Relaxed surfaces of HgReCl6 (R3)

Miller indices refer to the conventional cell with roughly a = 6.5 Å, c = 16.9 Å. A slab's termination, or an adsorbate's site, needn't be the most stable one. Unless it was free, the lattice is the bulk crystal's, which may come from another functional.

A (0001) slab (24 Cl, 4 Hg and 4 Re atoms), relaxed in r2SCAN+rVV10 with the first 12 atoms held:
32
Lattice="6.5146 0 0 -0.0156 11.2526 0 0 0 22.8736" pbc="T T F"
Cl 2.377 0.169 9.999
Cl 5.186 1.952 10.003
Cl 2.244 3.492 10.001
Cl 5.627 5.796 9.999
Cl 1.921 7.578 10.003
Cl 5.494 9.118 10.001
Cl 0.906 1.694 12.875
Cl 4.29 3.992 12.879
Cl 1.345 5.547 12.87
Cl 4.156 7.321 12.875
Cl 1.025 9.619 12.879
Cl 4.595 11.173 12.87
Cl 4.29 0.246 7.264
Cl 1.35 1.797 7.255
Cl 4.155 3.569 7.261
Cl 1.025 5.872 7.264
Cl 4.599 7.423 7.255
Cl 0.89 9.195 7.261
Re 3.267 1.872 8.616
Re 0.002 7.498 8.616
Hg 0.012 0.004 8.774
Hg 3.261 5.63 8.774
Re 3.266 5.621 14.235
Re 0.001 11.248 14.235
Hg 0.01 3.753 14.354
Hg 3.259 9.38 14.354
Cl 1.93 0.045 15.63
Cl 5.534 1.626 15.625
Cl 2.352 3.936 15.623
Cl 5.18 5.671 15.63
Cl 2.269 7.253 15.625
Cl 5.602 9.563 15.623

A (10-17) slab (60 Cl, 10 Hg and 10 Re atoms), relaxed in r2SCAN+rVV10 with the first 34 atoms held:
80
Lattice="12.9946 0 0 -3.2699 14.305 0 0 0 27.1671" pbc="T T F"
Re -0.023 1.659 11.36
Re 6.474 1.659 11.36
Cl 4.241 5.885 11.685
Cl 10.739 5.885 11.685
Cl 2.313 13.861 11.966
Cl 8.81 13.861 11.966
Cl 1.3 7.306 12.296
Cl 7.797 7.306 12.296
Cl 1.896 1.192 12.662
Cl 8.393 1.192 12.662
Hg -0.035 5.049 12.988
Hg 6.462 5.049 12.988
Cl 4.114 8.943 12.998
Cl 10.612 8.943 12.998
Cl 5.445 2.607 13.269
Cl 11.942 2.607 13.269
Re 3.216 6.848 13.572
Re 9.713 6.848 13.572
Cl 0.983 11.075 13.898
Cl 7.48 11.075 13.898
Cl 2.325 4.746 14.178
Cl 8.822 4.746 14.178
Cl -1.959 12.496 14.509
Cl 4.539 12.496 14.509
Cl -1.362 6.381 14.874
Cl 5.135 6.381 14.874
Hg 3.204 10.238 15.2
Hg 9.701 10.238 15.2
Cl 0.856 14.132 15.211
Cl 7.354 14.132 15.211
Cl 2.187 7.797 15.482
Cl 8.684 7.797 15.482
Re -0.042 12.037 15.785
Re 6.455 12.037 15.785
Cl 1.524 9.589 7.597
Cl 8.021 9.589 7.597
Cl -1.537 11.009 7.617
Cl 4.96 11.009 7.617
Cl 1.085 12.794 8.614
Cl 7.582 12.794 8.614
Hg 3.525 9.237 9.171
Hg 10.023 9.237 9.171
Re 0.199 10.738 9.181
Re 6.696 10.738 9.181
Cl 1.038 0.684 9.48
Cl 7.535 0.684 9.48
Cl -0.689 8.552 9.787
Cl 5.808 8.552 9.787
Cl 4.574 2.095 10.052
Cl 11.071 2.095 10.052
Cl 0.869 3.75 10.767
Cl 7.367 3.75 10.767
Cl 1.888 10.398 10.766
Cl 8.386 10.398 10.766
Hg -0.039 14.164 10.819
Hg 6.458 14.164 10.819
Cl -1.139 11.712 10.866
Cl 5.358 11.712 10.866
Cl 0.923 1.896 16.16
Cl 7.421 1.896 16.16
Cl -0.953 9.92 16.374
Cl 5.545 9.92 16.374
Cl 4.514 3.436 16.635
Cl 11.011 3.436 16.635
Cl 1.868 11.519 17.083
Cl 8.366 11.519 17.083
Hg 3.117 1.243 17.412
Hg 9.614 1.243 17.412
Cl 0.856 4.956 17.417
Cl 7.353 4.956 17.417
Cl -1.043 12.962 17.693
Cl 5.454 12.962 17.693
Re -0.132 3.01 18.041
Re 6.365 3.01 18.041
Cl 5.403 0.859 18.564
Cl 11.901 0.859 18.564
Cl 1.725 2.398 19.374
Cl 8.222 2.398 19.374
Cl 5.309 3.903 19.825
Cl 11.807 3.903 19.825

A (01-15) slab (48 Cl, 8 Hg and 8 Re atoms, net moment 1 μB), relaxed in r2SCAN+rVV10 with the first 30 atoms held:
64
Lattice="11.4027 0 0 3.6817 12.4784 0 0 0 27.2896" pbc="T T F"
Cl 7.063 3.344 11.064
Cl 8.904 9.583 11.064
Cl 12.328 4.09 11.358
Cl 14.169 10.329 11.358
Cl 4.948 0.896 11.858
Cl 6.788 7.135 11.858
Re 7.239 1.287 12.188
Re 9.08 7.526 12.188
Cl 9.546 1.676 12.54
Cl 11.387 7.915 12.54
Cl 4.001 4.714 13.041
Cl 5.842 10.953 13.041
Hg 6.693 4.838 13.297
Cl 9.277 5.471 13.338
Hg 8.534 11.077 13.297
Cl 11.118 11.71 13.338
Cl 1.508 1.609 13.955
Cl 3.349 7.849 13.955
Cl 6.774 2.356 14.249
Cl 8.615 8.595 14.249
Cl 12.637 5.401 14.749
Cl 14.478 11.64 14.749
Re 3.525 5.791 15.078
Re 5.366 12.031 15.078
Cl 5.832 6.18 15.431
Cl 7.673 12.42 15.431
Cl 9.849 2.979 15.931
Cl 11.69 9.218 15.931
Hg 1.138 3.104 16.188
Hg 2.979 9.343 16.188
Cl 1.837 1.917 7.331
Cl 3.679 8.156 7.333
Cl 12.602 5.044 8.157
Cl 14.443 11.282 8.156
Cl 10.534 2.628 9.065
Cl 12.376 8.865 9.066
Re 1.476 2.986 9.278
Re 3.318 9.225 9.278
Cl 3.658 3.434 9.674
Cl 5.5 9.674 9.674
Cl 7.709 0.218 10.16
Cl 9.549 6.456 10.162
Hg 10.444 0.298 10.373
Hg 12.287 6.538 10.375
Cl 1.627 0.958 10.495
Cl 3.47 7.198 10.496
Cl 3.715 3.751 16.281
Cl 5.564 9.99 16.276
Cl 9.338 6.106 16.557
Cl 11 12.361 16.736
Cl 1.253 0.65 17.157
Cl 3.091 6.885 17.155
Cl 7.051 3.865 17.49
Cl 8.963 9.919 17.792
Re 9.289 4.106 17.874
Re 11.33 10.432 17.957
Cl 13.606 10.877 18.231
Cl 11.601 4.476 18.32
Hg 9.274 7.608 18.639
Hg 6.478 1.605 18.941
Cl 9.274 2.24 19.206
Cl 11.673 8.415 19.223
Cl 8.756 5.486 19.828
Cl 10.877 11.52 19.991

A (10-14) slab (24 Cl, 4 Hg and 4 Re atoms), relaxed in r2SCAN+rVV10 with the first 13 atoms held:
32
Lattice="6.5146 0 0 -0.0146 9.3686 0 0 0 28.7616" pbc="T T F"
Cl 4.582 6.149 11.553
Cl 0.877 7.567 12.619
Re 6.502 5.395 12.686
Cl 5.612 3.205 12.772
Cl 1.906 4.63 13.843
Cl 4.276 0.036 13.999
Cl 5.479 5.865 14.763
Cl 1.331 1.286 14.922
Hg 6.496 8.304 15.071
Cl 4.141 2.704 15.989
Re 3.251 0.533 16.055
Cl 2.347 7.711 16.142
Cl 5.156 9.136 17.212
Cl 4.697 0.18 7.478
Cl 1.666 1.509 7.931
Hg 0.203 8.734 8.86
Re 3.425 0.868 9.343
Cl 4.314 3.018 9.294
Cl 2.52 8.004 9.42
Cl 1.026 4.91 10.616
Cl 5.156 0.157 10.758
Cl 2.128 1.406 11.238
Hg 3.248 3.775 11.754
Cl 0.937 4.466 17.405
Cl 2.249 0.986 18.128
Cl 4.55 5.838 18.259
Hg 3.17 3.528 18.458
Cl 0.877 7.12 19.353
Cl 5.483 2.866 19.482
Re 6.423 5.083 19.495
Cl 1.78 4.174 20.631
Cl 5.383 5.494 21.451

A (10-14) slab (24 Cl, 4 Hg and 4 Re atoms), relaxed in r2SCAN+rVV10 with the first 13 atoms held:
32
Lattice="6.5146 0 0 -0.0146 9.3686 0 0 0 28.7616" pbc="T T F"
Cl 4.582 6.149 11.553
Cl 0.877 7.567 12.619
Re 6.502 5.395 12.686
Cl 5.612 3.205 12.772
Cl 1.906 4.63 13.843
Cl 4.276 0.036 13.999
Cl 5.479 5.865 14.763
Cl 1.331 1.286 14.922
Hg 6.496 8.304 15.071
Cl 4.141 2.704 15.989
Re 3.251 0.533 16.055
Cl 2.347 7.711 16.142
Cl 5.156 9.136 17.212
Cl 4.627 0.148 7.474
Cl 1.61 1.511 7.998
Hg 0.163 8.663 8.792
Cl 4.295 2.998 9.287
Re 3.397 0.848 9.366
Cl 2.496 7.997 9.454
Cl 1.021 4.908 10.615
Cl 5.163 0.153 10.745
Cl 2.143 1.4 11.284
Hg 3.25 3.78 11.74
Cl 0.932 4.469 17.404
Cl 2.249 0.988 18.13
Cl 4.55 5.839 18.266
Hg 3.174 3.526 18.443
Cl 0.878 7.123 19.35
Cl 5.489 2.87 19.485
Re 6.427 5.086 19.494
Cl 1.791 4.179 20.623
Cl 5.397 5.495 21.456
